Relaxed surfaces of NbV5C3 (C2/m)

Miller indices refer to the conventional cell with roughly a = 9.3 Å, b = 6.7 Å, c = 7.6 Å, beta = 115.7°. A slab's termination, or an adsorbate's site, needn't be the most stable one. Unless it was free, the lattice is the bulk crystal's, which may come from another functional.

A (10-1) slab with H added as an adsorbate (18 C, 1 H, 6 Nb and 30 V atoms), relaxed in r2SCAN with the first 36 atoms held:
55
Lattice="6.6615 0 0 0 9.0523 0 0 0 24.5917" pbc="T T F"
Nb 0 7.36 6.22
V 0 1.69 6.331
V 0 4.581 6.388
C 3.331 4.516 7.307
C 0 9.05 7.348
C 3.331 1.473 7.532
V 2.019 2.999 7.624
V 4.642 2.999 7.624
C 0 3.125 7.596
V 2.014 6.035 7.644
V 4.648 6.035 7.644
C 3.331 7.559 7.559
C 0 5.985 7.73
V 2.015 9.039 7.795
V 4.647 9.039 7.795
Nb 0 1.489 8.985
V 0 4.515 9.045
V 0 7.578 8.974
Nb 3.331 4.496 9.561
V 3.331 1.503 9.661
V 3.331 7.537 9.667
C 3.331 0.026 11.014
C 0 1.497 11.046
V 1.337 6.023 11.046
C 3.331 6.023 11.046
V 5.324 6.023 11.046
C 0 7.523 11.004
V 1.345 9.027 10.993
V 5.317 9.027 10.993
V 1.345 3.019 11.099
C 3.331 2.968 11.077
V 5.317 3.019 11.099
C 0 4.523 11.087
V 3.331 1.49 12.431
V 3.331 4.508 12.425
Nb 3.331 7.55 12.53
V 0.001 7.509 13.046
Nb 0.001 1.528 13.121
V 0.003 4.473 13.111
V 2.01 3.01 14.295
V 4.655 3.009 14.291
C 0.002 6.059 14.35
V 2.016 6.01 14.448
V 4.65 6.01 14.446
C 0.001 8.904 14.434
V 2.025 9.047 14.422
V 4.64 9.047 14.422
C 3.333 4.486 14.535
C 3.332 1.526 14.558
C 0.001 3.025 14.798
C 3.332 7.527 14.785
V 0.002 7.51 15.732
V 0.001 1.205 15.771
Nb 0.001 4.74 15.881
H 0.003 8.904 16.976

A (10-1) slab with H added as an adsorbate (18 C, 1 H, 6 Nb and 30 V atoms), relaxed in r2SCAN with the first 36 atoms held:
55
Lattice="6.6615 0 0 0 9.0523 0 0 0 24.5917" pbc="T T F"
Nb 0 7.36 6.22
V 0 1.69 6.331
V 0 4.581 6.388
C 3.331 4.516 7.307
C 0 9.05 7.348
C 3.331 1.473 7.532
V 2.019 2.999 7.624
V 4.642 2.999 7.624
C 0 3.125 7.596
V 2.014 6.035 7.644
V 4.648 6.035 7.644
C 3.331 7.559 7.559
C 0 5.985 7.73
V 2.015 9.039 7.795
V 4.647 9.039 7.795
Nb 0 1.489 8.985
V 0 4.515 9.045
V 0 7.578 8.974
Nb 3.331 4.496 9.561
V 3.331 1.503 9.661
V 3.331 7.537 9.667
C 3.331 0.026 11.014
C 0 1.497 11.046
V 1.337 6.023 11.046
C 3.331 6.023 11.046
V 5.324 6.023 11.046
C 0 7.523 11.004
V 1.345 9.027 10.993
V 5.317 9.027 10.993
V 1.345 3.019 11.099
C 3.331 2.968 11.077
V 5.317 3.019 11.099
C 0 4.523 11.087
V 3.331 1.49 12.431
V 3.331 4.508 12.425
Nb 3.331 7.55 12.53
Nb -0.001 1.505 13.095
V 0 4.462 13.14
V 6.661 7.539 13.059
V 2.011 3.014 14.296
V 4.65 3.014 14.297
V 2.017 6.006 14.399
V 4.643 6.007 14.401
C 6.66 6.077 14.371
C 3.33 4.488 14.54
C 0 8.945 14.475
V 2.02 9.047 14.468
V 4.641 9.045 14.474
C 3.331 1.525 14.561
C 0 2.953 14.746
C 3.329 7.528 14.783
V 0.002 7.48 15.743
V 0.004 1.289 15.77
Nb 6.66 4.727 15.895
H 0.002 6.255 17.125

A (10-1) slab (18 C, 6 Nb and 30 V atoms), relaxed in r2SCAN with the first 36 atoms held:
54
Lattice="6.6615 0 0 0 9.0523 0 0 0 24.5917" pbc="T T F"
Nb 0 7.36 6.22
V 0 1.69 6.331
V 0 4.581 6.388
C 3.331 4.516 7.307
C 0 9.05 7.348
C 3.331 1.473 7.532
V 2.019 2.999 7.624
V 4.642 2.999 7.624
C 0 3.125 7.596
V 2.014 6.035 7.644
V 4.648 6.035 7.644
C 3.331 7.559 7.559
C 0 5.985 7.73
V 2.015 9.039 7.795
V 4.647 9.039 7.795
Nb 0 1.489 8.985
V 0 4.515 9.045
V 0 7.578 8.974
Nb 3.331 4.496 9.561
V 3.331 1.503 9.661
V 3.331 7.537 9.667
C 3.331 0.026 11.014
C 0 1.497 11.046
V 1.337 6.023 11.046
C 3.331 6.023 11.046
V 5.324 6.023 11.046
C 0 7.523 11.004
V 1.345 9.027 10.993
V 5.317 9.027 10.993
V 1.345 3.019 11.099
C 3.331 2.968 11.077
V 5.317 3.019 11.099
C 0 4.523 11.087
V 3.331 1.49 12.431
V 3.331 4.508 12.425
Nb 3.331 7.55 12.53
V 6.66 7.531 13.046
Nb 6.66 1.505 13.106
V 6.659 4.47 13.117
V 2.014 3.007 14.294
V 4.646 3.008 14.296
V 2.013 6.014 14.448
V 4.648 6.012 14.447
C 0 6.061 14.361
C 3.329 4.488 14.533
C 0 8.921 14.495
V 2.019 9.047 14.468
V 4.642 9.049 14.466
C 3.33 1.522 14.56
C 0 2.997 14.743
C 3.332 7.531 14.784
V 6.658 7.466 15.704
V 6.66 1.305 15.761
Nb 6.661 4.687 15.872

A (10-1) slab (18 C, 6 Nb and 30 V atoms), relaxed in HSE06+D4 with the first 36 atoms held:
54
Lattice="6.6615 0 0 0 9.0523 0 0 0 24.5917" pbc="T T F"
Nb 0 7.36 6.22
V 0 1.69 6.331
V 0 4.581 6.388
C 3.331 4.516 7.307
C 0 9.05 7.348
C 3.331 1.473 7.532
V 2.019 2.999 7.624
V 4.642 2.999 7.624
C 0 3.125 7.596
V 2.014 6.035 7.644
V 4.648 6.035 7.644
C 3.331 7.559 7.559
C 0 5.985 7.73
V 2.015 9.039 7.795
V 4.647 9.039 7.795
Nb 0 1.489 8.985
V 0 4.515 9.045
V 0 7.578 8.974
Nb 3.331 4.496 9.561
V 3.331 1.503 9.661
V 3.331 7.537 9.667
C 3.331 0.026 11.014
C 0 1.497 11.046
V 1.337 6.023 11.046
C 3.331 6.023 11.046
V 5.324 6.023 11.046
C 0 7.523 11.004
V 1.345 9.027 10.993
V 5.317 9.027 10.993
V 1.345 3.019 11.099
C 3.331 2.968 11.077
V 5.317 3.019 11.099
C 0 4.523 11.087
V 3.331 1.49 12.431
V 3.331 4.508 12.425
Nb 3.331 7.55 12.53
V 0 7.551 13.021
Nb 0 1.5 13.077
V 0 4.475 13.1
V 2.016 3.016 14.253
V 4.646 3.016 14.253
C 0 6.083 14.328
V 2.01 6.026 14.407
V 4.651 6.026 14.407
V 2.018 9.048 14.407
V 4.644 9.048 14.407
C 3.331 1.522 14.504
C 3.331 4.495 14.478
C 0 8.948 14.51
C 0 2.986 14.676
C 3.331 7.539 14.723
V 0 7.465 15.64
V 0 1.353 15.723
Nb 0 4.671 15.789

A (10-1) slab with H added as an adsorbate (18 C, 1 H, 6 Nb and 30 V atoms), relaxed in HSE06+D4 with the first 36 atoms held:
55
Lattice="6.6615 0 0 0 9.0523 0 0 0 24.5917" pbc="T T F"
Nb 0 7.36 6.22
V 0 1.69 6.331
V 0 4.581 6.388
C 3.331 4.516 7.307
C 0 9.05 7.348
C 3.331 1.473 7.532
V 2.019 2.999 7.624
V 4.642 2.999 7.624
C 0 3.125 7.596
V 2.014 6.035 7.644
V 4.648 6.035 7.644
C 3.331 7.559 7.559
C 0 5.985 7.73
V 2.015 9.039 7.795
V 4.647 9.039 7.795
Nb 0 1.489 8.985
V 0 4.515 9.045
V 0 7.578 8.974
Nb 3.331 4.496 9.561
V 3.331 1.503 9.661
V 3.331 7.537 9.667
C 3.331 0.026 11.014
C 0 1.497 11.046
V 1.337 6.023 11.046
C 3.331 6.023 11.046
V 5.324 6.023 11.046
C 0 7.523 11.004
V 1.345 9.027 10.993
V 5.317 9.027 10.993
V 1.345 3.019 11.099
C 3.331 2.968 11.077
V 5.317 3.019 11.099
C 0 4.523 11.087
V 3.331 1.49 12.431
V 3.331 4.508 12.425
Nb 3.331 7.55 12.53
V 6.653 7.517 13.008
Nb 6.657 1.528 13.11
V 6.657 4.484 13.086
V 2.009 3.02 14.246
V 4.646 3.02 14.249
C 6.658 6.078 14.296
V 2.007 6.02 14.397
V 4.646 6.02 14.407
C 6.656 8.895 14.398
V 2.015 9.049 14.374
V 4.637 9.048 14.383
C 3.327 1.53 14.503
C 3.328 4.492 14.491
C 6.659 3.043 14.729
C 3.324 7.537 14.729
V 6.656 7.501 15.647
V 0 1.214 15.704
Nb 6.658 4.748 15.801
H 0.014 8.909 16.883

A (10-1) slab with H added as an adsorbate (18 C, 1 H, 6 Nb and 30 V atoms), relaxed in HSE06+D4 with the first 36 atoms held:
55
Lattice="6.6615 0 0 0 9.0523 0 0 0 24.5917" pbc="T T F"
Nb 0 7.36 6.22
V 0 1.69 6.331
V 0 4.581 6.388
C 3.331 4.516 7.307
C 0 9.05 7.348
C 3.331 1.473 7.532
V 2.019 2.999 7.624
V 4.642 2.999 7.624
C 0 3.125 7.596
V 2.014 6.035 7.644
V 4.648 6.035 7.644
C 3.331 7.559 7.559
C 0 5.985 7.73
V 2.015 9.039 7.795
V 4.647 9.039 7.795
Nb 0 1.489 8.985
V 0 4.515 9.045
V 0 7.578 8.974
Nb 3.331 4.496 9.561
V 3.331 1.503 9.661
V 3.331 7.537 9.667
C 3.331 0.026 11.014
C 0 1.497 11.046
V 1.337 6.023 11.046
C 3.331 6.023 11.046
V 5.324 6.023 11.046
C 0 7.523 11.004
V 1.345 9.027 10.993
V 5.317 9.027 10.993
V 1.345 3.019 11.099
C 3.331 2.968 11.077
V 5.317 3.019 11.099
C 0 4.523 11.087
V 3.331 1.49 12.431
V 3.331 4.508 12.425
Nb 3.331 7.55 12.53
V 6.661 7.558 13.026
Nb 6.66 1.504 13.069
V 0 4.465 13.126
V 2.01 3.019 14.249
V 4.65 3.019 14.249
C 6.661 6.107 14.317
V 2.012 6.01 14.358
V 4.648 6.011 14.359
V 2.018 9.044 14.415
V 4.641 9.044 14.416
C 6.66 8.959 14.447
C 3.33 1.526 14.507
C 3.33 4.489 14.487
C 6.661 2.937 14.71
C 3.33 7.535 14.726
V 6.659 1.295 15.721
V 0 7.487 15.66
Nb 6.661 4.736 15.811
H 6.658 6.252 17.025

A (001) slab (24 C, 8 Nb and 40 V atoms), relaxed in r2SCAN with the first 26 atoms held:
72
Lattice="5.6817 0 0 -2.1286 10.7937 0 0 0 28.4105" pbc="T T F"
C 3.511 2.541 11.929
C -0.394 7.937 11.929
V 0.68 4.603 12.848
V 2.456 10 12.848
C 0.497 0.36 13.07
V 5.054 1.999 13.133
V 3.479 4.176 13.133
C 2.274 5.757 13.07
V 1.149 7.396 13.133
V -0.426 9.573 13.133
Nb 2.219 1.606 13.248
Nb 3.996 7.003 13.248
C -0.562 3.705 14.205
C 1.215 9.102 14.205
V 0.506 0.366 15.14
V 2.283 5.763 15.14
C 2.195 1.589 15.336
V 1.024 3.207 15.336
V -0.539 5.367 15.336
C 3.972 6.985 15.336
V 2.801 8.604 15.336
V 1.238 10.764 15.336
V 3.884 2.811 15.533
V -0.021 8.208 15.533
C 1.047 4.869 16.467
C 2.824 10.266 16.467
C 0.265 0.142 7.689
C 4.885 3.497 8.311
C 0.922 8.859 8.28
V 3.35 2.153 8.519
V -0.54 7.491 8.465
V 0.215 1.779 8.695
V 2.49 10.092 8.705
V -0.369 10.327 8.72
V 0.702 4.82 8.766
V 1.914 7.184 8.828
V 3.563 4.868 8.857
C 1.902 1.334 9.637
C 3.675 6.734 9.59
Nb 4.851 3.416 10.618
V 3.8 8.499 10.621
Nb 0.923 8.835 10.603
V 3.592 0.911 10.696
V 2.029 3.101 10.661
V -0.357 6.289 10.725
C 0.861 4.711 10.803
C 2.635 10.097 10.788
V 0.652 0.495 11.04
V 2.425 5.906 11.026
V 5.083 1.254 17.399
Nb 3.957 6.836 17.393
Nb 2.278 1.352 17.545
V 1.133 6.602 17.506
C -0.06 8.197 17.539
C 3.856 2.859 17.557
V 2.559 4.373 17.705
V -0.226 4.079 17.811
V 1.481 9.483 17.804
V -1.439 9.663 17.763
C 0.602 0.596 18.792
C 2.597 6.146 18.869
V -0.015 7.826 19.502
V 2.857 8.108 19.516
V 1.007 2.388 19.604
V 3.813 2.885 19.557
V 4.368 5.545 19.683
Nb 4.48 0.214 19.901
C -0.247 3.877 20.02
V -0.311 10.449 19.999
C 1.267 9.199 20.071
C 2.719 1.393 20.209
Nb 1.377 5.186 20.167

A (001) slab (12 C, 4 Nb and 20 V atoms), relaxed in r2SCAN with the first 12 atoms held:
36
Lattice="5.6817 0 0 -1.7765 5.3968 0 0 0 27.4912" pbc="T T F"
C 3.78 1.376 11.929
Nb 0.879 3.475 12.886
V 2.139 0.905 13.001
V 3.714 3.082 13.001
C -0.843 4.721 13.064
V 5.021 0.478 13.286
C 2.171 2.541 14.205
V -0.68 4.603 15.125
C 5.184 0.36 15.346
V 0.627 1.999 15.41
V 2.203 4.176 15.41
Nb 3.463 1.606 15.524
C -0.626 4.564 7.581
C 2.579 2.245 8.437
V 4.153 1.106 8.599
Nb 0.845 3.5 8.578
V 1.408 0.655 8.722
V 3.724 3.855 8.722
C 5.438 0.176 9.757
V 2.517 2.29 10.61
C 0.84 3.503 10.723
V -0.371 1.927 10.756
V 1.958 5.147 10.756
V -0.825 4.708 11.044
C 0.572 3.697 16.477
V 5.202 0.347 17.382
C 3.533 1.555 17.664
V -0.967 3.158 17.656
V 0.603 5.328 17.656
V 1.832 2.786 17.793
C -1.054 4.874 18.755
V 0.625 1.339 19.487
V 2.828 4.384 19.487
Nb 3.548 1.544 19.772
V 0.227 3.947 19.885
C 1.824 2.791 20.079

A (010) slab (24 C, 8 Nb and 40 V atoms), relaxed in r2SCAN with the first 30 atoms held:
72
Lattice="7.5497 0 0 -3.5889 8.3105 0 0 0 27.4593" pbc="T T F"
V 5.071 0.584 12.064
C 3.125 1.288 12.064
C -0.594 1.383 12.064
V 1.261 2.189 12.064
Nb 3.878 3.283 12.064
C -1.794 4.155 12.064
C 1.98 4.155 12.064
Nb 0.082 5.027 12.064
V 2.7 6.122 12.064
C 4.555 6.927 12.064
C 0.836 7.022 12.064
V -1.111 7.727 12.064
V 0 0 13.397
V -1.109 2.795 13.408
V 5.069 5.515 13.408
V 3.089 1.36 14.052
V 1.98 4.155 14.062
V 0.872 6.95 14.052
C 0 0 15.395
C 3.775 0 15.395
Nb 5.652 0.872 15.395
V 0.72 1.966 15.395
C 2.574 2.772 15.395
C -1.144 2.867 15.395
V 4.459 3.572 15.395
V -0.498 4.739 15.395
C 5.105 5.443 15.395
C 1.387 5.538 15.395
V 3.241 6.344 15.395
Nb -1.691 7.438 15.395
V 3.156 1.467 7.491
V 1.98 4.155 7.524
V 0.805 6.844 7.491
C 0 0 8.596
C 3.775 0 8.577
C -1.14 2.858 8.634
C 5.101 5.453 8.634
C 2.586 2.794 8.715
C 1.375 5.517 8.715
Nb 5.684 0.887 8.815
V 0.699 1.952 8.846
V 4.509 3.586 8.846
V -0.548 4.724 8.846
V 3.261 6.359 8.846
Nb -1.723 7.424 8.815
V 3.087 1.332 10.073
V 1.98 4.155 10.082
V 0.874 6.978 10.073
V 0 0 10.729
V -1.089 2.804 10.725
V 5.05 5.506 10.725
V 3.069 1.351 16.734
V 1.98 4.155 16.73
V 0.892 6.959 16.734
V 0 0 17.377
V -1.107 2.823 17.387
V 5.068 5.488 17.387
V 5.022 0.569 18.614
V 1.281 2.203 18.614
Nb 3.846 3.269 18.644
Nb 0.115 5.042 18.644
V 2.68 6.107 18.614
V -1.061 7.742 18.614
C 6.944 1.361 18.744
C -2.983 6.949 18.744
C 3.12 1.297 18.826
C 0.841 7.013 18.826
C -1.794 4.155 18.882
C 1.98 4.155 18.864
V 0 0 19.935
V 6.374 2.688 19.969
V -2.413 5.622 19.969

A (111) slab (36 C, 12 Nb and 60 V atoms), relaxed in r2SCAN with the first 42 atoms held:
108
Lattice="10.0685 0 0 -1.4375 11.2721 0 0 0 25.8279" pbc="T T F"
V 0.484 0.558 10.918
V -0.235 6.195 10.918
C 3.689 2.261 11.073
C 2.97 7.897 11.073
V 6.894 3.964 11.227
V 6.175 9.6 11.227
V 7.751 1.251 11.311
V 7.032 6.888 11.311
C 5.619 5.456 11.69
C 4.9 11.092 11.69
V 4.228 4.033 12.05
V 3.51 9.669 12.05
V 5.01 1.249 12.177
V 4.292 6.885 12.177
C 8.235 2.92 12.26
C 7.517 8.556 12.26
V 1.543 4.833 12.403
V 0.824 10.469 12.403
Nb 2.265 2.056 12.588
Nb 1.547 7.692 12.588
C 0.858 0.574 12.914
C 0.139 6.21 12.914
Nb 8.801 4.728 13.24
Nb 8.082 10.364 13.24
V 9.523 1.951 13.425
V 8.805 7.587 13.425
C 2.831 3.864 13.568
C 2.112 9.5 13.568
V 6.056 5.535 13.651
V 5.337 11.171 13.651
V 6.838 2.751 13.778
V 6.119 8.387 13.778
C 5.447 1.328 14.138
C 4.728 6.964 14.138
V 3.315 5.533 14.517
V 2.597 11.169 14.517
V 4.172 2.82 14.6
V 3.453 8.456 14.6
C 7.377 4.523 14.755
C 6.659 10.159 14.755
V 1.233 0.59 14.91
V 0.514 6.226 14.91
C 0.645 0.554 7.838
C 1.773 3.258 7.906
V 2.316 7.054 7.866
C 1.137 8.713 7.864
V 2.531 1.321 8.042
V 3.351 4.358 8.104
V 2.585 9.98 8.113
V 0.091 2.324 8.345
C 4.438 0.632 8.505
V 0.782 4.916 8.507
C 3.96 6.268 8.531
V -0.079 10.173 8.545
V -0.138 7.429 8.616
Nb 7.394 11.138 8.832
V 7.613 2.364 8.966
C 6.396 3.986 8.982
V 7.226 8.346 9.008
Nb 8.16 5.117 9.072
C 5.775 9.745 9.051
Nb 4.939 2.516 9.427
Nb 4.386 8.18 9.487
V 5.275 5.453 9.709
V 4.536 11.177 9.665
C 8.417 7.102 9.874
C 9.162 1.62 9.952
V 2.241 3.176 10.004
V 1.606 8.847 10.011
V 2.486 6.103 10.141
V 3.187 0.414 10.207
C 1.044 4.73 10.478
C 0.29 10.308 10.499
V 9.617 3.354 10.796
V 8.904 8.896 10.806
V 1.444 3.524 15.022
V 0.731 9.066 15.032
C -0.012 2.112 15.329
C -0.765 7.69 15.35
V 8.598 0.734 15.621
V 7.861 6.317 15.686
V 8.742 3.573 15.817
V 8.106 9.245 15.824
C 1.186 10.801 15.876
C 1.93 5.318 15.954
V 5.072 6.967 16.119
V 5.811 1.243 16.163
Nb 5.961 4.24 16.341
Nb 5.408 9.904 16.401
C 4.573 2.675 16.777
V 3.121 4.074 16.82
Nb 2.187 7.303 16.756
C 3.952 8.435 16.846
V 2.734 10.056 16.862
Nb 2.954 1.282 16.996
V 0.417 4.991 17.212
C 7.347 0.516 17.323
V 0.357 2.247 17.283
C 6.388 6.152 17.297
V -0.504 7.504 17.321
V 0.187 10.096 17.483
V 7.762 2.44 17.715
V 6.996 8.062 17.724
V 7.816 11.099 17.786
C 8.574 9.162 17.922
C 1.072 0.594 17.99
C 9.21 3.708 17.964
V 8.031 5.366 17.962

A (110) slab (12 C, 4 Nb and 20 V atoms), relaxed in r2SCAN with the first 13 atoms held:
36
Lattice="5.6817 0 0 -2.6315 7.0763 0 0 0 24.4911" pbc="T T F"
V 1.516 3.208 10.169
V -0.242 5.321 10.899
V 2.557 5.71 11.234
C -0.079 3.305 11.34
C -1.483 6.87 11.399
V 2.734 1.017 11.574
V -0.088 1.312 11.903
Nb 3.881 3.468 12.588
V 1.046 3.685 12.936
C 3.905 1.452 13.133
C 2.589 4.99 13.133
V -1.549 6.296 13.331
Nb 1.297 6.512 13.679
Nb -0.258 1.688 7.139
C 4.25 3.357 7.702
V 2.594 2.333 7.838
C 2.906 6.988 7.99
V 0.456 4.049 8.295
Nb 3.253 5.026 8.583
V 4.039 0.099 9.264
V 1.04 0.584 9.519
C 1.381 5.204 9.642
C 2.728 1.631 9.651
V 4.481 2.718 9.773
V 2.224 1.609 14.359
V -0.596 1.881 14.709
C 0.961 3.131 14.918
C -0.43 6.659 14.937
V 2.537 4.328 15.053
V -0.379 4.647 15.18
V -2.108 6.683 15.994
V 3.4 0.338 16.305
C 3.864 4.718 16.482
V 1.276 2.141 16.626
V 3.852 2.745 16.684
C 5.197 1.186 16.761

A (20-1) slab (18 C, 6 Nb and 30 V atoms), relaxed in r2SCAN with the first 20 atoms held:
54
Lattice="6.6615 0 0 -3.3308 6.9486 0 0 0 28.0632" pbc="T T F"
V 0 4.613 11.644
C 3.331 1.303 11.905
Nb 3.331 4.906 12.222
C 0 0 12.658
V 1.998 0 12.658
V 4.664 0 12.658
Nb 0 2.043 13.094
C 0 5.646 13.411
V 3.331 2.335 13.672
V -1.344 4.389 14.235
V 1.344 4.389 14.235
C 3.331 4.317 14.272
V 3.331 6.35 14.665
C 0 3.026 14.915
V 0 6.65 15.166
V 1.344 1.663 15.595
C 3.331 1.734 15.559
V 5.318 1.663 15.595
V 3.331 3.716 16.159
C 0 0.405 16.419
C 0 2.115 7.682
Nb 0 5.725 7.804
C 3.331 0.784 8.016
V 1.341 0.953 8.484
V 5.32 0.953 8.484
Nb 3.331 2.892 8.53
C 3.331 6.527 8.881
V 0 3.259 9.195
V -1.998 5.321 9.715
V 1.998 5.321 9.715
C 0 5.238 9.781
V 3.331 0.298 10.169
C 3.331 3.915 10.33
V 0 0.618 10.72
V 1.995 2.531 10.992
V 4.666 2.531 10.992
C 0 2.648 11.075
Nb 0 3.994 16.757
V -1.997 6.052 17.186
C 0 6.08 17.162
V 1.997 6.052 17.186
Nb 3.331 1.196 17.622
C 3.331 4.699 17.909
V 0 1.4 18.177
V 2.019 3.428 18.802
V 4.642 3.428 18.802
C 0 3.454 18.817
V 0 5.548 19.12
V 3.331 5.836 19.522
C 3.331 2.181 19.668
V 1.927 0.742 19.774
V 4.735 0.742 19.774
C 0 0.738 20.343
V 0 2.639 20.492

A (021) slab (24 C, 8 Nb and 40 V atoms), relaxed in r2SCAN with the first 26 atoms held:
72
Lattice="7.7057 0 0 -1.6187 9.0626 0 0 0 26.493" pbc="T T F"
C 5.822 8.007 11.119
V 2.289 5.787 11.44
Nb -0.407 4.633 11.539
C 0.124 2.569 11.617
V 0.666 0.667 11.715
V 4.071 8.703 11.82
C 0.479 6.411 12.118
V 4.593 4.12 12.417
V 1.911 3.093 12.522
C 2.453 1.191 12.619
Nb 1.365 8.189 12.698
V 6.375 7.035 12.797
C 2.842 4.816 13.118
V 6.906 2.454 13.375
V 4.286 1.507 13.528
C 3.208 8.548 13.615
V 3.748 6.527 13.701
V 1.128 5.58 13.854
C 5.192 3.218 14.111
V 1.659 0.999 14.433
Nb 5.05 8.907 14.532
C 5.581 6.843 14.61
V 6.123 4.941 14.707
V 3.441 3.914 14.812
C -0.151 1.623 15.111
V 2.344 8.394 15.409
V 2.026 2.999 7.538
C 5.904 8.519 7.626
V 7.265 1.728 7.833
C 0.321 3.69 7.97
V 4.317 7.066 8.066
V -1.061 6.769 8.185
Nb 1.76 0.173 8.39
V 4.698 1.572 8.531
C 0.835 7.239 8.508
V 6.291 4.064 8.819
V 1.225 5.34 8.928
C 2.775 1.993 8.997
C 3.113 5.944 9.507
V 5.183 8.887 9.468
V 2.47 7.821 9.594
Nb 3.54 3.88 9.743
V 0.895 2.582 9.754
C 5.057 0.528 10.134
V 4.943 6.291 10.378
V -0.083 7.424 10.43
C 5.438 4.273 10.606
V 5.969 2.264 10.732
V 3.259 1.173 10.769
V -0.251 7.365 15.335
C 0.2 5.414 15.603
V 5.692 2.125 15.756
Nb 0.646 3.376 16.078
C 2.206 0.024 16.169
V 2.135 5.817 16.333
V 4.76 6.884 16.388
V 3.203 1.791 16.575
C 2.633 3.783 16.717
V 0.404 0.56 16.805
C 2.898 7.517 17.131
Nb 4.57 4.225 17.398
V -0.552 5.655 17.432
V 5.468 0.181 17.553
C 4.843 2.102 17.698
V 0.905 7.812 17.676
V 6.732 2.421 18.213
C 0.116 3.989 18.201
C 5.325 6.063 18.261
V 1.89 4.664 18.368
C 7.14 0.574 18.576
V 3.55 6.651 18.697
Nb 6.228 7.808 18.991
